Relaxed structures from a DFT study of an O vacancy near the interface of amorphous Al2O3 on amorphous InGa3Zn2O8

They can include metastable forms and reference structures, such as a clean host or a free molecule. Learned potentials proposed many of the starting structures, and made any amorphous part.

A periodic cell (Al52Ga30In10O157Zn20, charge +1, net moment 1 μB), relaxed in r2SCAN:
269
Lattice="11 0 0 0 11 0 0 0 25.3497" pbc="T T T"
Ga 8.331 3.916 0.22
O 7.834 9.373 0.244
O 0.271 9.921 0.3
In 2.534 3.895 0.365
Zn 3.606 0.673 0.644
Zn 7.436 0.309 0.688
O 5.619 7.14 0.704
Ga 9.562 9.13 0.937
Ga 5.531 5.238 0.992
Ga 3.396 7.32 1.063
O 5.772 3.202 1.2
O 3.655 5.444 1.184
O 8.872 5.501 1.151
In 10.883 6.219 1.151
O 1.469 7.713 1.252
O 2.946 2.289 1.65
O 8.964 2.865 1.62
Zn 10.903 2.925 1.616
O 0.318 1.045 1.745
O 3.245 10.132 1.705
Zn 1.413 9.726 1.913
O 6.248 0.378 2.235
O 8.953 10.562 2.159
O 0.628 4.573 2.379
O 9.876 7.807 2.351
Ga 6.026 2.139 2.63
Zn 8.27 6.409 2.801
O 3.95 7.862 2.768
O 5.934 5.502 2.854
Ga 10.241 0.462 3.138
O 7.216 7.971 3.143
Zn 8.701 3.678 3.302
Ga 2.869 1.904 3.411
Ga 5.563 7.277 3.424
Ga 3.83 9.714 3.395
In 7.26 9.989 3.481
O 0.357 9.948 3.609
O 4.605 2.604 3.846
Zn 4.619 4.661 3.934
O 7.233 2.51 3.974
Ga 1.275 4.519 4.041
Ga 10.73 8.186 3.951
O 2.96 0.268 4.135
O 9.939 1.914 4.304
O 8.689 5.242 4.341
O 5.388 9.679 4.397
O 1.806 2.818 4.585
O 2.888 5.312 4.628
O 8.61 10.69 4.959
O 2.897 8.858 5.087
Zn 1.63 10.393 5.128
Ga 8.225 1.513 5.211
Zn 2.298 7.069 5.215
O 5.165 7.156 5.27
Ga 5.419 2.461 5.547
O 9.892 7.995 5.545
O 5.797 4.276 5.645
O 0.43 4.675 5.706
Zn 10.542 2.93 5.963
Ga 4.607 8.816 5.967
O 6.55 1.111 6.066
In 7.728 4.964 6.2
Zn 4.771 5.816 6.544
Zn 10.591 6.336 6.459
O 8.635 2.828 6.551
In 2.345 3.8 6.568
O 3.986 2.424 6.737
In 9.105 9.586 6.715
O 0.522 10.303 6.657
O 1.373 7.109 7.006
O 4.484 10.389 7.005
O 7.069 9.167 7.23
O 0.874 2.453 7.449
Ga 6.25 10.801 7.369
O 9.179 5.619 7.466
O 3.406 5.146 7.684
Ga 0.874 8.721 7.665
Zn 1.449 0.563 7.779
O 6.303 5.91 7.758
O 4.206 7.992 7.85
O 8.901 0.217 8.149
O 10.149 8.633 8.345
Ga 4.411 1.91 8.44
In 8.04 2.179 8.553
O 6.105 1.168 8.682
Ga 3.834 9.748 8.698
Zn 2.949 6.672 8.807
In 6.19 7.824 8.794
O 3.111 0.721 8.877
O 1.996 9.472 8.862
Ga 5.61 4.796 9.149
Ga 0.4 2.721 9.264
O 7.22 3.952 9.309
Zn 8.851 5.093 9.277
O 9.684 3.189 9.563
O 4.493 3.318 9.621
O 5.48 9.707 9.627
O 0.276 0.86 9.728
O 1.634 3.955 9.832
Ga 9.536 7.896 9.895
Ga 9.59 10.98 9.877
O 4.857 6.266 10.015
O 7.802 7.337 9.977
Zn 1.919 0.03 10.378
O 10.085 6.218 10.369
Zn 6.278 0.231 10.575
O 8.187 1.025 10.598
O 2.05 6.938 10.564
Ga 3.103 3.35 10.836
O 9.854 9.465 10.947
In 0.748 5.378 11.219
O 3.031 9.785 11.269
O 2.466 1.746 11.49
In 9.162 2.627 11.706
Zn 7.905 6.337 11.748
Ga 4.497 6.35 11.835
Ga 2.212 8.284 11.863
O 5.312 1.042 12.049
O 0.025 3.526 12.084
O 3.56 4.669 12.054
O 8.238 4.492 12.154
O 6.133 6.917 12.421
Zn 3.684 0.155 12.515
O 10.295 1.035 12.778
Ga 1.07 1.551 12.763
Ga 9.897 9.134 12.836
O 8.542 7.873 12.945
O 3.506 7.477 12.956
O 0.659 8.339 12.971
O 0.682 5.66 13.301
Ga 6.201 1.873 13.395
O 1.972 0.041 13.459
O 8.047 2.119 13.616
O 6.008 3.689 13.643
Ga 6.787 8.264 13.551
Zn 4.12 4.109 13.786
Al 7.844 4.114 13.835
O 6.597 10.06 13.761
Al 0.192 4.074 13.882
O 1.408 2.777 14.028
Al 0.736 7.088 14.276
O 9.742 10.033 14.434
Ga 9.466 0.944 14.573
O 9.552 4.031 14.592
O 7.521 5.63 14.786
Al 3.776 7.526 14.812
O 4.231 5.722 14.991
O 5.543 1.379 15.108
O 5.795 7.636 15.082
O 3.422 9.328 15.07
Al 2.047 10.487 15.112
O 2.13 6.845 15.267
O 10.368 7.3 15.329
Al 6.507 10.86 15.305
O 3.337 3.447 15.518
Al 5.902 5.813 15.618
Al 8.808 6.51 15.726
Al 1.538 2.522 15.807
O 0.871 4.317 15.82
Al 2.569 5.161 15.847
O 8.1 0.385 15.905
O 10.582 1.919 15.864
O 2.354 0.96 16.025
Al 9.994 9.014 15.955
O 0.734 9.667 16.019
O 8.303 8.234 16.072
Al 4.843 2.711 16.168
Al 9.853 3.572 16.376
O 5.87 4.145 16.465
O 5.789 9.823 16.508
Al 6.639 8.235 16.735
Al 4.123 9.38 16.721
O 9.054 5.199 16.927
O 8.162 2.887 16.952
O 4.117 7.664 17
O 6.746 6.394 17.173
Al 7.383 4.442 17.361
Al 8.055 1.223 17.472
O 2.661 5.324 17.595
O 2.98 10.213 17.647
O 4.407 1.962 17.66
O 1.648 2.593 17.746
Al 1.227 9.644 17.752
Al 2.783 1.042 17.905
Al 2.955 6.997 18.147
O 10.278 9.142 18.076
O 10.426 3.493 18.179
O 1.493 7.98 18.227
O 6.63 0.632 18.328
Al 1.295 4.357 18.346
O 9.462 0.837 18.472
Al 0.025 1.823 18.514
O 6.946 8.565 18.459
O 1.004 0.237 18.56
O 0.223 5.752 18.589
Al 9.562 5.085 18.946
Al 7.344 6.862 18.932
Al 10.852 7.461 18.949
O 7.606 4.805 19.081
O 9.094 6.894 19.074
Al 5.235 1.577 19.211
Al 9.55 10.265 19.33
Al 6.473 10.082 19.382
O 3.494 0.959 19.666
O 4.824 9.366 19.662
O 3.551 6.821 19.78
O 6.068 2.929 20.125
O 1.983 4.261 20.064
O 6.058 6.467 20.094
O 0.571 1.918 20.227
O 8.059 10.1 20.224
Al 1.087 0.17 20.458
Al 6.242 4.722 20.517
O 5.812 0.481 20.625
O 2.205 9.762 20.59
O 9.872 4.726 20.674
O 0.283 7.523 20.674
Al 5 7.85 20.66
Al 3.881 10.495 20.674
Al 3.035 5.513 20.821
O 10.544 10.335 20.753
Al 1.399 3.044 21.235
O 4.465 4.61 21.372
Al 6.669 1.835 21.476
Al 0.134 5.852 21.529
Al 1.825 8.17 21.536
O 6.343 8.606 21.631
O 1.89 6.26 21.929
O 3.676 8.211 21.91
Al 7.706 9.588 21.887
O 8.348 2.35 21.979
O 7.276 4.89 22.028
Al 8.955 4.213 22.137
O 2.777 2.459 22.24
O 1.095 0.428 22.258
O 0.499 3.987 22.386
O 4.009 10.946 22.488
Al 4.225 3.396 22.638
Al 10.725 10.195 22.576
O 9.197 9.077 22.712
O 5.717 2.467 22.839
O 9.892 6.053 22.784
O 7.2 0.101 22.866
Al 2.568 0.836 23.031
O 0.915 8.854 23.05
Al 6.642 5.77 23.442
O 5.064 6.383 23.413
Al 8.527 1.359 23.471
Al 9.316 7.493 23.534
Al 4.264 7.896 23.518
Al 5.467 10.79 23.524
O 10.039 0.491 23.879
O 9.314 3.793 23.948
O 7.652 7.117 24.031
Al 0.076 3.994 24.053
O 5.435 9.137 24.171
O 4.106 3.48 24.401
O 2.147 0.572 24.687
O 2.936 7.993 24.685
Al 5.773 2.62 24.754
O 6.672 4.567 24.812
Al 1.128 8.417 24.798
O 5.213 0.862 24.914
O 7.59 1.93 24.877
O 0.956 5.174 25.011
O 10.32 7.743 24.989
O 0.57 2.626 25.068
Al 6.64 8.177 25.072
Al 0.438 0.773 25.221

A periodic cell (Al52Ga30In10O157Zn20, charge +2), relaxed in r2SCAN:
269
Lattice="11 0 0 0 11 0 0 0 25.3497" pbc="T T T"
Ga 8.315 3.897 0.171
O 7.848 9.377 0.3
O 0.28 9.84 0.308
In 2.567 3.794 0.386
Zn 7.118 0.223 0.459
Zn 3.591 0.581 0.648
O 5.721 7.17 0.896
Ga 9.581 9.025 0.908
Ga 5.567 5.204 0.971
O 3.7 5.398 1.126
Ga 3.342 7.243 1.051
O 5.759 3.144 1.179
O 8.857 5.461 1.174
In 10.904 6.096 1.267
O 1.46 7.615 1.286
Zn 10.799 2.896 1.408
O 0.204 1.02 1.607
O 8.869 2.827 1.565
O 2.945 2.191 1.663
O 3.28 9.989 1.678
Zn 1.426 9.614 1.924
O 6.363 0.355 2.22
O 9.938 7.711 2.35
O 0.405 4.362 2.531
O 9.169 10.16 2.546
Ga 6.128 2.114 2.615
O 6.048 5.44 2.817
Zn 8.318 6.428 2.824
O 3.895 7.704 2.801
Ga 10.341 0.537 3.125
Zn 8.592 3.797 3.169
Ga 5.672 7.263 3.229
O 7.319 8.036 3.242
Ga 3.814 9.717 3.406
Ga 2.942 1.915 3.454
O 0.469 10.025 3.631
In 7.24 10.092 3.623
O 4.708 2.507 3.848
Ga 10.05 8.805 3.816
O 7.354 2.483 3.935
Zn 4.802 4.547 3.937
O 2.963 0.239 4.106
O 10.091 2.086 4.175
Ga 0.35 3.622 4.203
O 8.72 5.255 4.362
O 5.369 9.707 4.38
Zn 2.994 6.954 4.509
O 1.845 2.686 4.671
O 3.22 5.148 4.843
O 2.893 8.781 5
O 8.774 10.818 5.004
O 5.168 7.181 5.109
Ga 8.387 1.653 5.25
Zn 1.687 10.347 5.191
O 9.923 8.143 5.485
Ga 5.449 2.401 5.598
O 5.893 4.196 5.658
O 0.424 4.675 5.72
O 6.644 1.082 6.014
Ga 4.606 8.797 5.954
In 7.724 5.037 6.224
In 2.409 3.918 6.439
Zn 4.779 5.816 6.398
Zn 10.714 6.487 6.363
O 8.616 2.889 6.623
O 3.982 2.426 6.721
O 0.608 10.334 6.744
In 9.146 9.683 6.806
O 4.48 10.414 6.936
Zn 10.32 3.724 7.082
O 7.104 9.21 7.201
O 1.364 7.067 7.251
Ga 6.242 10.819 7.341
O 9.386 5.475 7.428
O 6.35 6.038 7.596
Zn 1.353 0.787 7.733
O 0.923 2.687 7.665
O 4.224 8.015 7.744
O 3.641 5.08 7.788
Ga 0.914 8.736 7.764
O 8.919 0.291 8.206
Ga 4.344 1.925 8.442
O 10.148 8.666 8.364
In 7.953 2.219 8.617
Ga 3.824 9.764 8.628
O 6.054 1.172 8.653
Zn 2.86 6.702 8.686
O 3.048 0.704 8.806
In 6.18 7.834 8.772
Ga 5.41 4.835 8.933
O 2.052 9.376 8.998
O 7.115 4.063 9.1
Zn 8.723 5.229 9.31
Ga 0.442 2.784 9.536
O 9.67 3.267 9.51
O 5.467 9.72 9.571
O 4.511 3.27 9.67
O 0.268 0.905 9.823
Ga 9.573 0.051 9.941
O 1.689 4.054 9.94
O 4.908 6.326 9.945
O 7.838 7.249 9.885
Ga 9.545 7.932 9.924
Zn 1.938 0.006 10.346
O 10.114 6.26 10.37
Zn 6.201 0.251 10.563
O 8.135 1.094 10.612
O 2.169 6.95 10.608
Ga 3.147 3.373 10.892
O 9.802 9.503 10.967
In 0.786 5.473 11.24
O 3.064 9.836 11.33
O 2.445 1.765 11.483
In 9.126 2.66 11.729
Ga 4.463 6.409 11.75
Zn 7.854 6.361 11.754
Ga 2.24 8.329 11.878
O -0.001 3.545 12.028
O 5.293 1.078 12.053
O 8.195 4.513 12.146
O 3.61 4.714 12.064
O 6.1 6.991 12.368
Zn 3.67 0.203 12.557
O 10.271 1.053 12.771
Ga 1.055 1.54 12.758
Ga 9.886 9.136 12.85
O 8.517 7.891 12.932
O 3.51 7.493 12.971
O 0.649 8.338 12.957
O 0.684 5.659 13.315
Ga 6.194 1.888 13.403
O 1.945 0.053 13.476
Ga 6.757 8.294 13.536
O 8.038 2.135 13.624
O 6.009 3.7 13.674
Al 0.166 4.073 13.842
Al 7.827 4.133 13.841
Zn 4.14 4.165 13.793
O 6.582 10.089 13.758
O 1.372 2.786 14.015
Al 0.734 7.099 14.276
O 9.741 10.044 14.439
Ga 9.454 0.953 14.573
O 9.543 4.044 14.578
O 7.512 5.648 14.789
Al 3.77 7.534 14.806
O 4.223 5.739 15.02
O 5.528 1.39 15.109
O 5.79 7.651 15.079
O 3.409 9.336 15.075
Al 2.032 10.491 15.12
O 2.121 6.853 15.275
O 10.358 7.311 15.32
Al 6.494 10.876 15.307
O 3.32 3.457 15.505
Al 5.894 5.828 15.63
Al 8.801 6.523 15.726
Al 1.522 2.526 15.797
Al 2.556 5.167 15.849
O 8.09 0.393 15.902
O 10.572 1.922 15.861
O 0.853 4.312 15.851
O 2.344 0.966 16.027
Al 9.987 9.021 15.957
O 0.726 9.668 16.028
O 8.299 8.245 16.077
Al 4.829 2.728 16.16
Al 9.866 3.588 16.368
O 5.862 4.156 16.474
O 5.779 9.838 16.512
Al 6.63 8.248 16.727
Al 4.114 9.389 16.718
O 8.165 2.897 16.945
O 9.053 5.209 16.927
O 4.123 7.678 17.016
O 6.744 6.406 17.177
Al 7.382 4.445 17.355
Al 8.057 1.235 17.463
O 2.659 5.328 17.597
O 4.395 1.974 17.653
O 2.977 10.218 17.657
O 1.636 2.585 17.753
Al 1.223 9.641 17.757
Al 2.774 1.049 17.896
Al 2.956 6.999 18.146
O 10.27 9.133 18.079
O 10.416 3.49 18.183
O 1.491 7.979 18.237
O 6.627 0.649 18.324
Al 1.29 4.354 18.329
O 9.448 0.829 18.481
Al 0.015 1.819 18.519
O 6.942 8.577 18.452
O 0.992 0.228 18.571
O 0.221 5.747 18.604
Al 9.557 5.079 18.941
Al 7.343 6.874 18.919
Al 10.848 7.458 18.948
O 7.597 4.807 19.079
O 9.089 6.89 19.083
Al 5.225 1.589 19.195
Al 9.532 10.248 19.325
Al 6.473 10.102 19.358
O 3.496 0.963 19.66
O 4.841 9.368 19.689
O 3.554 6.821 19.784
O 6.041 2.954 20.114
O 1.998 4.249 20.051
O 6.069 6.485 20.105
O 0.556 1.902 20.241
O 8.042 10.061 20.232
Al 1.066 0.151 20.459
Al 6.247 4.738 20.503
O 5.824 0.497 20.622
O 2.203 9.747 20.598
O 9.864 4.705 20.67
O 0.275 7.512 20.678
Al 4.993 7.85 20.668
Al 3.866 10.499 20.65
Al 3.033 5.507 20.815
O 10.526 10.308 20.751
Al 1.407 3.036 21.216
Al 6.661 1.865 21.44
O 4.467 4.636 21.414
Al 0.133 5.832 21.509
Al 1.823 8.142 21.532
O 6.304 8.578 21.721
O 1.884 6.247 21.925
O 3.672 8.164 21.931
Al 7.703 9.533 21.889
O 8.338 2.329 21.968
O 7.268 4.886 22.034
Al 8.952 4.205 22.131
O 2.773 2.421 22.222
O 1.079 0.385 22.267
O 0.534 4 22.371
O 4.003 10.912 22.471
Al 4.214 3.365 22.62
Al 10.714 10.138 22.56
O 9.195 9.018 22.711
O 5.703 2.43 22.822
O 9.896 6.012 22.781
O 7.213 0.026 22.891
Al 2.56 0.8 23.016
O 0.903 8.805 23.055
Al 8.518 1.307 23.44
Al 6.64 5.768 23.444
Al 9.325 7.444 23.539
Al 4.255 7.887 23.54
Al 5.468 10.72 23.462
O 5.07 6.383 23.597
O 10.024 0.425 23.863
O 9.333 3.778 23.934
Al 0.101 3.981 24.029
O 7.66 7.097 24.066
O 5.424 9.113 24.235
O 4.101 3.402 24.39
O 2.164 0.494 24.676
Al 5.769 2.582 24.724
O 2.914 7.953 24.701
O 7.562 1.913 24.81
O 6.665 4.554 24.805
Al 1.103 8.341 24.793
O 5.249 0.775 24.913
O 0.605 2.559 24.961
O 10.322 7.654 25.006
Al 0.432 0.701 25.148
O 0.964 5.085 25.109
Al 6.651 8.153 25.11

A periodic cell (Al52Ga30In10O157Zn20), relaxed in r2SCAN:
269
Lattice="11 0 0 0 11 0 0 0 25.3497" pbc="T T T"
Ga 8.346 3.958 0.234
O 7.872 9.37 0.252
O 0.289 9.916 0.316
In 2.526 3.882 0.382
Zn 7.566 0.33 0.727
Zn 3.6 0.659 0.678
O 5.553 7.193 0.706
Ga 5.525 5.233 0.975
Ga 3.442 7.33 1.001
Ga 9.589 9.097 0.989
O 3.659 5.448 1.143
O 5.771 3.197 1.196
O 8.898 5.525 1.161
In 10.92 6.216 1.178
O 1.508 7.708 1.204
O 8.965 2.885 1.615
O 2.957 2.284 1.665
Zn 10.91 2.912 1.689
O 3.288 10.085 1.724
O 0.322 1.036 1.769
Zn 1.432 9.706 1.935
O 6.278 0.373 2.197
O 8.984 10.575 2.151
O 0.676 4.563 2.395
O 9.939 7.8 2.398
Ga 6.051 2.123 2.619
O 5.966 5.51 2.807
Zn 8.352 6.486 2.833
O 3.867 7.774 2.811
O 7.202 8.014 3.008
Ga 10.281 0.411 3.194
Zn 8.673 3.735 3.281
Ga 2.869 1.96 3.442
Ga 5.584 7.281 3.369
Ga 3.85 9.801 3.443
In 7.288 10.006 3.471
O 0.39 9.914 3.621
O 4.644 2.576 3.846
O 7.274 2.502 3.943
Zn 4.705 4.625 3.916
Ga -0.001 8.007 3.993
O 2.927 0.315 4.147
Ga 1.341 4.65 4.073
Zn 2.352 7.213 4.154
O 9.998 1.913 4.306
O 8.691 5.277 4.339
O 5.421 9.713 4.378
O 1.841 2.91 4.602
O 3.024 5.355 4.596
O 8.653 10.713 4.922
O 2.955 8.864 5.04
Zn 1.638 10.339 5.142
Ga 8.281 1.548 5.204
O 5.294 7.203 5.215
Ga 5.45 2.466 5.558
O 5.832 4.278 5.627
O 10.067 8.007 5.599
O 0.513 4.724 5.758
Zn 10.598 2.979 5.926
Ga 4.612 8.797 5.96
O 6.607 1.138 6.067
In 7.74 5.026 6.218
Zn 4.741 5.888 6.433
O 8.684 2.885 6.517
In 2.402 3.849 6.592
Zn 10.709 6.351 6.575
O 4.012 2.424 6.737
In 9.143 9.575 6.663
O 0.576 10.293 6.702
O 4.532 10.402 6.977
O 7.114 9.168 7.222
Ga 6.304 10.804 7.345
O 0.903 2.49 7.445
O 9.185 5.694 7.48
O 1.298 7.031 7.5
O 3.59 5.097 7.747
O 6.288 5.984 7.67
Zn 1.476 0.611 7.757
O 4.213 8.008 7.789
Ga 0.854 8.737 7.779
O 8.874 0.276 8.051
Ga 4.43 1.899 8.443
In 8.028 2.213 8.507
O 10.11 8.877 8.485
O 6.115 1.15 8.677
Zn 2.857 6.705 8.728
Ga 3.856 9.757 8.656
In 6.183 7.819 8.775
O 3.122 0.72 8.863
O 2.037 9.478 8.928
Ga 5.461 4.818 8.976
O 7.13 3.989 9.138
Ga 0.364 2.733 9.245
Zn 8.777 5.132 9.264
O 9.649 3.221 9.554
O 4.489 3.283 9.647
O 5.474 9.689 9.63
O 0.259 0.861 9.695
O 1.617 3.952 9.825
Ga 9.593 10.915 9.757
Ga 9.513 7.907 9.927
O 4.857 6.287 9.972
O 7.79 7.304 9.972
Zn 1.917 0.017 10.354
O 10.081 6.231 10.367
O 8.21 0.993 10.547
Zn 6.296 0.225 10.554
O 2.123 6.911 10.644
Ga 3.084 3.339 10.827
O 9.8 9.477 10.992
In 0.748 5.391 11.203
O 3.009 9.801 11.328
O 2.448 1.736 11.493
In 9.154 2.589 11.678
Zn 7.846 6.308 11.738
Ga 4.433 6.365 11.769
Ga 2.204 8.293 11.9
O 5.32 1.031 12.042
O 3.541 4.662 12.045
O 0.004 3.527 12.063
O 8.21 4.46 12.137
O 6.083 6.903 12.41
Zn 3.679 0.171 12.521
O 10.291 1.047 12.808
Ga 1.067 1.542 12.771
Ga 9.861 9.118 12.847
O 3.502 7.475 12.983
O 8.512 7.841 12.964
O 0.638 8.338 12.995
O 0.666 5.651 13.303
Ga 6.189 1.865 13.394
O 1.971 0.056 13.491
Ga 6.75 8.243 13.533
O 8.034 2.107 13.611
O 5.995 3.677 13.669
Al 0.161 4.062 13.841
Zn 4.114 4.13 13.774
Al 7.836 4.095 13.826
O 6.582 10.04 13.768
O 1.382 2.785 14.034
Al 0.726 7.075 14.279
O 9.725 10.026 14.443
Ga 9.459 0.943 14.578
O 9.543 4.02 14.589
O 7.513 5.613 14.787
Al 3.767 7.514 14.818
O 4.219 5.712 15.013
O 5.53 1.365 15.109
O 5.787 7.622 15.09
O 3.406 9.317 15.091
Al 2.039 10.483 15.13
O 2.116 6.831 15.279
O 10.36 7.293 15.336
Al 6.497 10.849 15.305
O 3.324 3.44 15.516
Al 5.895 5.798 15.62
Al 8.798 6.504 15.721
Al 1.52 2.518 15.811
O 8.088 0.382 15.908
O 10.576 1.911 15.88
O 0.853 4.304 15.862
Al 2.556 5.148 15.856
O 2.343 0.959 16.042
Al 9.985 9.007 15.953
O 0.719 9.668 16.036
O 8.299 8.226 16.087
Al 4.832 2.705 16.163
Al 9.867 3.579 16.375
O 5.864 4.134 16.476
O 5.78 9.816 16.514
Al 6.629 8.225 16.735
Al 4.114 9.373 16.736
O 9.053 5.198 16.927
O 8.166 2.884 16.954
O 4.115 7.659 17.017
O 6.741 6.383 17.176
Al 7.384 4.435 17.36
Al 8.052 1.222 17.472
O 2.658 5.315 17.604
O 4.402 1.96 17.663
O 2.97 10.211 17.657
O 1.641 2.586 17.763
Al 1.217 9.642 17.768
Al 2.776 1.042 17.913
O 10.276 9.138 18.101
O 10.418 3.492 18.193
Al 2.947 6.988 18.15
O 1.488 7.975 18.233
O 6.627 0.63 18.33
Al 1.285 4.353 18.346
O 9.455 0.835 18.48
Al 0.019 1.822 18.524
O 6.936 8.555 18.462
O 0.993 0.234 18.576
O 0.217 5.752 18.595
Al 7.34 6.853 18.93
Al 9.558 5.08 18.953
Al 10.845 7.459 18.955
O 7.606 4.796 19.083
O 9.087 6.888 19.081
Al 5.232 1.574 19.214
Al 9.548 10.267 19.344
Al 6.469 10.077 19.381
O 3.491 0.958 19.672
O 4.817 9.366 19.656
O 3.547 6.813 19.783
O 6.067 2.923 20.133
O 1.973 4.259 20.073
O 6.051 6.457 20.089
O 0.563 1.92 20.241
O 8.053 10.094 20.227
Al 1.079 0.173 20.474
Al 6.239 4.715 20.524
O 5.807 0.475 20.625
Al 4.996 7.845 20.646
O 2.194 9.764 20.593
O 9.871 4.729 20.683
O 0.275 7.526 20.68
Al 3.874 10.49 20.678
Al 3.028 5.509 20.827
O 10.532 10.346 20.773
Al 1.39 3.047 21.249
O 4.459 4.607 21.377
Al 6.67 1.824 21.485
Al 0.123 5.86 21.542
Al 1.818 8.174 21.541
O 6.342 8.594 21.621
O 1.883 6.264 21.933
O 3.677 8.22 21.893
Al 7.698 9.585 21.892
O 8.348 2.357 21.985
O 7.273 4.896 22.035
Al 8.956 4.224 22.15
O 1.095 0.43 22.272
O 2.771 2.462 22.253
O 0.487 3.987 22.402
O 4.004 10.945 22.488
Al 4.224 3.396 22.648
Al 10.716 10.201 22.595
O 9.186 9.079 22.723
O 5.716 2.465 22.843
O 9.869 6.066 22.784
O 7.194 0.114 22.851
Al 2.567 0.837 23.05
O 0.907 8.857 23.049
Al 6.644 5.787 23.445
O 5.066 6.396 23.405
Al 8.527 1.366 23.477
Al 4.289 7.923 23.494
Al 5.464 10.813 23.531
Al 9.311 7.502 23.562
O 10.035 0.493 23.892
O 9.312 3.798 23.956
Al 0.077 3.979 24.075
O 7.643 7.129 24.058
O 5.462 9.155 24.158
O 4.109 3.491 24.408
O 2.955 8.033 24.646
O 2.148 0.571 24.706
Al 5.764 2.603 24.767
O 6.68 4.598 24.827
Al 1.138 8.423 24.797
O 5.167 0.876 24.904
O 7.582 1.92 24.878
O 0.96 5.168 25.011
O 10.334 7.739 25
O 0.565 2.62 25.096
Al 6.645 8.208 25.1
Al 0.441 0.769 25.259
